Relaxed structures: Pm-3n W(100) on Pm-3m PrMg(100)

5 cells of W(100) on 8 of PrMg(100), with [02-1] along [011]; the film is strained by −1.8% and −1.8% in the plane and +1.2% along its normal. The learned potential PET-MAD placed the film on the substrate, for up to three pairs of terminations. DFT then relaxed up to 6 Å on each side of the interface, with the rest of the substrate held and the rest of the film rigid, and the same atoms of each slab alone.

The interface (Mg24Pr24W100), relaxed in r2SCAN+rVV10:
148
Lattice="7.8189 7.8189 0 -7.8189 7.8189 0 0 0 35.84" pbc="T T F"
Pr -0.004 3.908 6.624
Pr 3.906 3.908 6.624
Pr -3.913 7.817 6.624
Pr -0.004 7.817 6.624
Pr 3.906 7.817 6.624
Pr 7.815 7.817 6.624
Pr -0.004 11.727 6.624
Pr 3.906 11.727 6.624
Mg 1.953 1.954 8.505
Mg -1.956 5.864 8.505
Mg 1.954 5.864 8.505
Mg 5.863 5.864 8.505
Mg -1.956 9.773 8.505
Mg 1.953 9.773 8.505
Mg 5.863 9.773 8.505
Mg 1.954 13.683 8.505
Pr -0.004 3.911 10.509
Pr 3.906 3.911 10.509
Pr -3.913 7.82 10.509
Pr -0.004 7.82 10.509
Pr 3.905 7.82 10.509
Pr 7.815 7.82 10.509
Pr -0.004 11.729 10.509
Pr 3.906 11.729 10.509
Mg -2.17 10.157 12.569
Mg -1.747 13.297 12.571
Mg 2.116 2.193 12.66
Mg 1.785 13.443 12.66
Mg -2.258 2.401 12.767
Mg -1.657 5.415 12.772
Mg 1.635 5.519 12.819
Mg 2.266 10.117 12.817
Pr 3.997 7.51 13.938
Pr -3.675 7.597 13.884
Pr 7.574 8.037 13.885
Pr -0.092 8.13 13.944
Pr 3.934 4.194 15.149
Pr -0.032 11.434 15.146
Mg -6.257 6.515 15.647
Mg -5.482 9.116 15.647
Pr 0.268 3.443 15.849
Pr -4.187 4.371 15.847
Mg -1.42 6.102 15.783
Mg 5.321 9.534 15.783
Mg 1.643 6.49 16.026
Mg 2.26 9.144 16.024
Mg -2.586 9.317 16.439
Mg -1.333 14.133 16.438
W 4.193 7.082 17.871
W -0.292 8.548 17.87
W -1.96 3.906 17.992
W -4.705 7.421 18.11
W -7.033 8.208 18.11
W -5.035 10.195 18.069
W 1.116 13.252 18.068
W 2.35 5.019 18.244
W -0.016 5.822 18.246
W 3.917 9.807 18.246
W 1.551 10.611 18.244
W -0.823 11.289 18.215
W -3.095 12.159 18.217
W -2.367 6.67 18.271
W 6.267 8.961 18.27
W 1.95 7.815 19.085
W 0.383 3.115 19.171
W -4.301 4.695 19.171
W -2.677 9.363 19.224
W -1.241 14.085 19.224
W -0.388 0.771 20.616
W -2.349 2.739 20.635
W 3.125 3.504 20.634
W -1.569 5.071 20.635
W 1.169 5.468 20.649
W 3.896 5.874 20.603
W -6.267 6.64 20.595
W -3.53 7.039 20.616
W -0.765 7.427 20.608
W 4.665 8.202 20.608
W -5.47 8.989 20.595
W 0.005 9.755 20.602
W 2.732 10.162 20.649
W -1.959 11.724 20.631
W 0.776 12.125 20.633
W 0.383 3.115 21.8
W -4.302 4.695 21.8
W 1.95 7.815 21.781
W -2.738 9.378 21.82
W -1.181 14.07 21.82
W -1.96 3.905 23.14
W 2.342 5.078 23.14
W -0.003 5.859 23.139
W -2.35 6.642 23.14
W 4.295 7.033 23.14
W -4.695 7.423 23.139
W -7.041 8.205 23.14
W -0.396 8.596 23.14
W 6.252 8.987 23.139
W 3.905 9.769 23.14
W -5.087 10.16 23.14
W 1.56 10.551 23.139
W -0.786 11.333 23.14
W -3.131 12.114 23.139
W 1.168 13.288 23.14
W 0.387 3.124 24.392
W -4.304 4.688 24.392
W 1.951 7.815 24.392
W -2.74 9.379 24.392
W -1.176 14.07 24.392
W -0.393 0.778 25.666
W -2.348 2.737 25.694
W 3.122 3.506 25.693
W -1.57 5.069 25.693
W 1.171 5.47 25.666
W 3.908 5.865 25.694
W -6.261 6.633 25.693
W -3.521 7.033 25.666
W -0.784 7.429 25.694
W 4.685 8.197 25.693
W -5.475 8.992 25.694
W -0.006 9.761 25.693
W 2.735 10.161 25.666
W -1.957 11.725 25.666
W 0.78 12.12 25.694
W 0.388 3.122 26.949
W -4.304 4.686 26.949
W 1.952 7.813 26.949
W -2.74 9.377 26.949
W -1.176 14.069 26.949
W 2.355 5.075 28.146
W -0.006 5.862 28.145
W -2.336 6.638 28.146
W -4.697 7.425 28.145
W -7.027 8.202 28.146
W 6.25 8.989 28.145
W 3.919 9.766 28.146
W 1.558 10.553 28.145
W -0.772 11.33 28.146
W -3.133 12.117 28.145
W -1.955 3.906 28.38
W 4.3 7.034 28.38
W -0.391 8.598 28.38
W -5.082 10.162 28.38
W 1.173 13.289 28.38
W 0.39 3.12 29.355
W -4.301 4.684 29.355
W 1.954 7.812 29.355
W -2.738 9.375 29.355
W -1.174 14.067 29.355

The strained slab of Pm-3n W(100) alone (W100), relaxed in r2SCAN+rVV10:
100
Lattice="7.8189 7.8189 0 -7.8189 7.8189 0 0 0 25.6" pbc="T T F"
W -1.963 3.905 7.188
W 4.292 7.032 7.189
W -0.399 8.596 7.187
W -5.09 10.159 7.188
W 1.165 13.287 7.188
W 2.348 5.074 7.311
W -0.016 5.861 7.31
W -2.343 6.639 7.311
W -4.708 7.424 7.311
W -7.035 8.202 7.311
W 6.239 8.989 7.31
W 3.912 9.767 7.311
W 1.547 10.551 7.31
W -0.78 11.329 7.311
W -3.144 12.115 7.31
W 0.383 3.122 8.211
W -4.308 4.686 8.211
W 1.946 7.814 8.211
W -2.745 9.377 8.211
W -1.181 14.068 8.211
W -0.399 0.776 9.702
W -2.352 2.741 9.691
W 3.116 3.502 9.691
W -1.575 5.066 9.691
W 1.164 5.468 9.702
W 3.904 5.869 9.691
W -6.266 6.63 9.691
W -3.527 7.031 9.702
W -0.788 7.432 9.691
W 4.68 8.193 9.691
W -5.479 8.996 9.691
W -0.011 9.757 9.691
W 2.728 10.159 9.702
W -1.963 11.723 9.702
W 0.776 12.124 9.691
W 0.382 3.122 10.89
W -4.309 4.686 10.89
W 1.946 7.813 10.89
W -2.745 9.377 10.891
W -1.181 14.069 10.89
W -1.964 3.904 12.211
W 2.337 5.077 12.212
W -0.007 5.858 12.211
W -2.354 6.64 12.212
W 4.291 7.031 12.211
W -4.699 7.422 12.211
W -7.045 8.204 12.212
W -0.4 8.595 12.211
W 6.248 8.986 12.211
W 3.901 9.768 12.212
W -5.092 10.159 12.211
W 1.556 10.549 12.211
W -0.79 11.332 12.212
W -3.135 12.113 12.211
W 1.163 13.287 12.211
W 0.383 3.123 13.463
W -4.308 4.686 13.463
W 1.947 7.814 13.463
W -2.744 9.378 13.463
W -1.18 14.069 13.463
W -0.397 0.777 14.738
W 1.167 5.468 14.738
W -3.525 7.032 14.738
W 2.73 10.16 14.738
W -1.961 11.723 14.738
W -2.352 2.736 14.766
W 3.117 3.504 14.765
W -1.574 5.068 14.765
W 3.903 5.864 14.766
W -6.265 6.632 14.765
W -0.788 7.427 14.766
W 4.681 8.196 14.765
W -5.479 8.991 14.766
W -0.01 9.759 14.765
W 0.776 12.119 14.766
W 0.384 3.121 16.02
W -4.308 4.685 16.02
W 1.947 7.812 16.02
W -2.744 9.376 16.02
W -1.18 14.067 16.02
W 2.351 5.073 17.218
W -0.01 5.86 17.217
W -2.34 6.637 17.218
W -4.701 7.424 17.217
W -7.031 8.201 17.218
W 6.245 8.988 17.217
W 3.915 9.765 17.218
W 1.554 10.551 17.217
W -0.776 11.328 17.218
W -3.137 12.115 17.217
W -1.959 3.905 17.452
W 4.296 7.033 17.452
W -0.395 8.597 17.452
W -5.086 10.16 17.452
W 1.169 13.288 17.452
W 0.386 3.119 18.427
W -4.306 4.683 18.427
W 1.95 7.81 18.427
W -2.742 9.374 18.427
W -1.178 14.065 18.427

The interface (Mg24Pr24W100), relaxed in r2SCAN+rVV10:
148
Lattice="7.8189 7.8189 0 -7.8189 7.8189 0 0 0 38.4" pbc="T T F"
Mg -1.953 5.856 7.197
Mg 1.957 5.856 7.197
Mg -5.862 9.766 7.197
Mg -1.953 9.766 7.197
Mg 1.957 9.766 7.197
Mg 5.866 9.766 7.197
Mg -1.953 13.675 7.197
Mg 1.957 13.675 7.197
Pr 0 3.906 9.231
Pr -3.909 7.815 9.231
Pr 0 7.815 9.231
Pr 3.91 7.815 9.231
Pr -3.909 11.725 9.231
Pr 0 11.725 9.231
Pr 3.91 11.725 9.231
Pr 0 15.634 9.231
Mg -1.954 5.86 11.251
Mg 1.955 5.86 11.251
Mg -5.864 9.769 11.251
Mg -1.954 9.769 11.251
Mg 1.955 9.769 11.251
Mg 5.865 9.769 11.251
Mg -1.954 13.678 11.251
Mg 1.955 13.678 11.251
Pr 3.885 7.829 13.041
Pr -0.031 0.059 13.144
Pr 3.901 3.904 13.075
Pr -0.061 7.864 13.133
Pr 0.081 11.675 13.086
Pr -3.781 3.871 13.158
Pr -3.933 7.762 13.155
Pr -0.07 3.915 13.316
Mg -1.914 13.65 14.843
Mg 1.903 6.053 14.916
Mg -2.068 9.757 14.94
Mg 1.978 13.561 14.89
Mg -5.744 9.818 15.035
Mg 2.148 9.789 15.128
Mg 5.616 9.491 15.31
Mg -1.98 6.05 15.464
Pr 3.191 4.264 17.131
Pr -7.048 7.688 17.134
Pr -0.288 11.536 17.053
Pr -0.43 3.33 17.726
Pr 0.912 7.792 17.72
Pr -3.539 8.931 17.764
Pr 3.064 12.369 17.77
Pr 5.466 6.65 17.866
W 1.883 2.32 19.762
W 3.38 7.021 19.834
W -1.253 8.641 19.836
W 0.297 13.317 19.78
W -2.782 3.903 19.873
W -0.097 0.416 20.023
W 1.464 5.078 19.979
W -0.867 5.886 20.002
W -3.2 6.631 20.03
W -5.547 7.393 20.021
W 5.371 9.017 20.003
W 3.04 9.761 19.988
W 0.708 10.58 19.989
W -1.649 11.368 19.977
W 3.818 4.286 20.053
W -0.445 3.131 20.969
W 5.777 6.264 21.01
W 1.086 7.823 20.96
W -3.614 9.378 20.963
W 2.643 12.507 20.982
W 2.261 3.519 22.416
W -2.428 5.079 22.426
W 0.313 5.476 22.423
W 3.04 5.882 22.421
W -4.389 7.039 22.434
W -1.649 7.43 22.421
W 3.815 8.218 22.421
W 6.563 8.602 22.425
W -6.334 9.002 22.409
W -0.874 9.764 22.408
W 1.865 10.168 22.416
W 4.614 10.565 22.417
W -2.819 11.729 22.422
W -0.082 12.123 22.403
W 0.692 14.457 22.411
W -0.476 3.128 23.595
W 5.774 6.258 23.607
W 1.082 7.824 23.589
W -3.604 9.387 23.59
W 2.651 12.511 23.598
W -0.088 0.393 24.939
W 1.866 2.348 24.938
W -2.826 3.912 24.938
W 3.822 4.302 24.938
W 1.476 5.084 24.939
W -0.869 5.866 24.938
W -3.215 6.648 24.939
W 3.429 7.039 24.938
W -5.56 7.43 24.938
W -1.262 8.603 24.938
W 5.386 8.993 24.938
W 3.04 9.776 24.939
W 0.695 10.557 24.938
W -1.652 11.339 24.939
W 0.302 13.294 24.938
W -0.478 3.131 26.19
W 5.777 6.258 26.19
W 1.085 7.822 26.19
W -3.606 9.386 26.19
W 2.649 12.513 26.19
W 2.256 3.512 27.491
W -2.435 5.076 27.491
W 0.305 5.476 27.465
W 3.042 5.871 27.492
W -4.386 7.04 27.465
W -1.649 7.435 27.492
W 3.82 8.203 27.491
W 6.56 8.604 27.465
W -6.341 8.999 27.492
W -0.872 9.767 27.491
W 1.869 10.168 27.465
W 4.606 10.563 27.492
W -2.822 11.731 27.465
W -0.086 12.127 27.492
W 0.692 14.459 27.491
W -0.478 3.129 28.747
W 5.777 6.256 28.747
W 1.086 7.82 28.747
W -3.605 9.384 28.747
W 2.65 12.511 28.747
W -0.074 0.39 29.944
W 3.82 4.304 29.943
W 1.49 5.081 29.944
W -0.871 5.868 29.943
W -3.202 6.645 29.944
W -5.563 7.432 29.943
W 5.384 8.995 29.943
W 3.053 9.772 29.944
W 0.692 10.559 29.943
W -1.638 11.336 29.944
W 1.871 2.349 30.179
W -2.821 3.913 30.179
W 3.435 7.041 30.179
W -1.257 8.604 30.179
W 0.307 13.296 30.179
W -0.476 3.127 31.154
W 5.779 6.254 31.154
W 1.088 7.818 31.154
W -3.603 9.382 31.154
W 2.652 12.509 31.154

The interface (Mg24Pr24W100), relaxed in r2SCAN+rVV10:
148
Lattice="7.8189 7.8189 0 -7.8189 7.8189 0 0 0 38.4" pbc="T T F"
Mg -1.953 5.856 7.616
Mg 1.957 5.856 7.616
Mg -5.862 9.766 7.616
Mg -1.953 9.766 7.616
Mg 1.957 9.766 7.616
Mg 5.866 9.766 7.616
Mg -1.953 13.675 7.616
Mg 1.957 13.675 7.616
Pr 0 3.906 9.65
Pr -3.909 7.815 9.65
Pr 0 7.815 9.65
Pr 3.91 7.815 9.65
Pr -3.909 11.725 9.65
Pr 0 11.725 9.65
Pr 3.91 11.725 9.65
Pr 0 15.634 9.65
Mg -1.954 5.86 11.669
Mg 1.955 5.86 11.669
Mg -5.864 9.769 11.669
Mg -1.954 9.769 11.669
Mg 1.955 9.769 11.669
Mg 5.865 9.769 11.669
Mg -1.954 13.678 11.669
Mg 1.955 13.678 11.669
Pr -0.04 0.131 13.601
Pr -3.934 4.029 13.557
Pr 0.136 3.972 13.632
Pr 0.07 7.704 13.583
Pr -4.052 7.771 13.601
Pr 4.016 7.816 13.563
Pr -3.886 11.589 13.586
Pr -0.117 11.692 13.556
Mg 2.003 9.806 15.139
Mg -1.94 2.349 15.545
Mg -2 9.371 15.5
Mg -1.963 13.652 15.513
Mg 1.558 13.71 15.515
Mg 2.386 5.761 15.625
Mg -1.953 5.897 15.602
Mg 1.94 1.974 15.86
Pr 3.893 8.384 17.329
Pr 0.017 11.128 17.272
Pr 0.578 7.749 17.357
Pr 3.37 11.891 17.414
Pr 7.466 7.945 17.599
Pr -3.53 11.498 17.638
Pr 0.151 4.208 17.719
Pr -4.152 7.554 17.67
W -2.584 3.203 19.346
W 3.314 6.399 19.282
W -5.891 9.687 19.271
W 0.415 12.955 19.302
W -1.405 8.216 19.353
W -2.019 5.731 20.314
W 2.642 4.179 20.397
W -6.654 7.339 20.394
W 4.24 8.833 20.402
W -0.456 10.47 20.367
W -0.811 1.464 20.529
W 1.487 8.498 20.512
W -3.213 10.03 20.524
W 2.304 10.818 20.487
W -4.715 5.333 20.568
W 0.686 6.17 20.557
W 6.189 6.92 20.553
W -2.396 12.396 20.576
W -0.043 3.798 20.689
W -3.963 7.692 20.68
W -2.793 3.424 21.788
W 3.448 6.521 21.756
W -1.232 8.074 21.787
W -5.915 9.658 21.791
W 0.348 12.786 21.76
W -0.846 5.36 23.038
W -3.177 6.133 23.04
W -5.542 6.918 23.047
W 1.12 7.312 23.045
W 5.403 8.477 23.016
W 3.076 9.266 22.998
W 0.722 10.048 22.995
W -1.604 10.833 23.012
W -3.966 11.614 23.026
W 2.676 11.997 23.045
W -2.008 13.565 23.038
W -0.055 15.516 23.017
W -0.457 2.611 23.072
W 1.52 4.576 23.052
W -3.562 8.882 23.071
W -2.796 3.402 24.333
W 3.465 6.536 24.316
W -1.225 8.091 24.333
W -5.92 9.656 24.323
W 0.335 12.777 24.321
W -0.837 1.446 25.579
W -0.056 3.792 25.58
W 2.682 4.183 25.58
W -4.747 5.355 25.58
W -2.009 5.747 25.58
W 0.727 6.137 25.579
W 6.199 6.919 25.58
W -6.701 7.311 25.58
W -3.965 7.701 25.579
W 1.508 8.483 25.58
W 4.246 8.875 25.58
W -3.183 10.047 25.58
W -0.446 10.438 25.58
W 2.29 10.828 25.579
W -2.401 12.392 25.579
W -2.792 3.401 26.882
W 3.463 6.528 26.882
W -1.228 8.092 26.882
W -5.919 9.656 26.882
W 0.336 12.783 26.882
W -0.443 2.621 28.074
W 1.52 4.571 28.093
W -0.84 5.358 28.092
W -3.171 6.135 28.093
W -5.532 6.922 28.092
W 1.121 7.312 28.074
W 5.415 8.486 28.092
W -3.57 8.876 28.074
W 3.084 9.262 28.093
W 0.724 10.049 28.092
W -1.607 10.826 28.093
W -3.968 11.613 28.092
W 2.685 12.004 28.074
W -2.006 13.567 28.074
W -0.044 15.517 28.093
W -2.788 3.398 29.547
W 3.467 6.525 29.547
W -1.225 8.089 29.547
W -5.916 9.653 29.547
W 0.339 12.78 29.547
W -0.051 3.794 30.449
W -4.742 5.357 30.449
W 6.204 6.921 30.449
W 1.513 8.485 30.449
W -3.179 10.049 30.449
W -0.834 1.444 30.454
W 0.73 6.136 30.454
W -3.961 7.699 30.454
W 2.294 10.827 30.454
W -2.397 12.391 30.454
W 2.686 4.189 30.609
W -2.005 5.753 30.609
W -6.697 7.317 30.609
W 4.25 8.88 30.609
W -0.441 10.444 30.609

The strained slab of Pm-3n W(100) alone (W100), relaxed in r2SCAN+rVV10:
100
Lattice="7.8189 7.8189 0 -7.8189 7.8189 0 0 0 25.6" pbc="T T F"
W -2.782 3.388 7.181
W 3.473 6.516 7.181
W -1.218 8.079 7.181
W -5.91 9.643 7.181
W 0.346 12.771 7.181
W 2.691 4.17 8.21
W -2 5.734 8.21
W -6.692 7.298 8.21
W 4.255 8.861 8.21
W -0.436 10.425 8.21
W -0.824 1.443 8.357
W -0.049 3.769 8.358
W -4.74 5.333 8.357
W 0.74 6.135 8.357
W 6.206 6.897 8.358
W -3.951 7.698 8.357
W 1.515 8.46 8.358
W -3.176 10.024 8.358
W 2.304 10.826 8.357
W -2.388 12.39 8.357
W -2.782 3.388 9.587
W 3.473 6.516 9.587
W -1.218 8.079 9.587
W -5.91 9.643 9.587
W 0.345 12.771 9.587
W 1.522 4.56 10.818
W -0.831 5.343 10.818
W -3.169 6.124 10.818
W -5.522 6.907 10.818
W 5.424 8.471 10.818
W 3.086 9.251 10.818
W 0.733 10.035 10.818
W -1.605 10.815 10.818
W -3.959 11.598 10.818
W -0.042 15.506 10.818
W -0.437 2.606 10.88
W 1.127 7.298 10.88
W -3.564 8.861 10.88
W 2.691 11.989 10.88
W -2 13.553 10.88
W -2.782 3.389 12.153
W 3.473 6.516 12.153
W -1.218 8.08 12.153
W -5.91 9.644 12.153
W 0.345 12.771 12.153
W -0.828 1.432 13.389
W -0.046 3.778 13.39
W 2.692 4.17 13.39
W -4.737 5.342 13.39
W -2 5.734 13.39
W 0.736 6.124 13.389
W 6.209 6.906 13.39
W -6.691 7.298 13.39
W -3.955 7.688 13.389
W 1.518 8.47 13.39
W 4.256 8.861 13.39
W -3.174 10.033 13.39
W -0.436 10.425 13.39
W 2.3 10.815 13.389
W -2.391 12.379 13.389
W -2.782 3.388 14.691
W 3.473 6.515 14.691
W -1.218 8.079 14.691
W -5.91 9.643 14.691
W 0.346 12.77 14.691
W -0.433 2.608 15.883
W 1.53 4.558 15.903
W -0.83 5.345 15.902
W -3.161 6.121 15.903
W -5.522 6.909 15.902
W 1.131 7.299 15.883
W 5.425 8.472 15.902
W -3.56 8.863 15.883
W 3.094 9.249 15.903
W 0.733 10.036 15.902
W -1.598 10.813 15.903
W -3.958 11.6 15.902
W 2.695 11.99 15.883
W -1.996 13.554 15.883
W -0.034 15.504 15.903
W -2.779 3.384 17.356
W 3.477 6.512 17.356
W -1.215 8.076 17.356
W -5.906 9.639 17.356
W 0.349 12.767 17.356
W -0.824 1.431 18.264
W -0.041 3.78 18.258
W -4.733 5.344 18.258
W 0.74 6.122 18.264
W 6.214 6.908 18.258
W -3.951 7.686 18.264
W 1.522 8.472 18.258
W -3.169 10.035 18.258
W 2.304 10.814 18.264
W -2.388 12.377 18.264
W 2.696 4.176 18.419
W -1.995 5.74 18.419
W -6.687 7.303 18.419
W 4.26 8.867 18.419
W -0.432 10.431 18.419
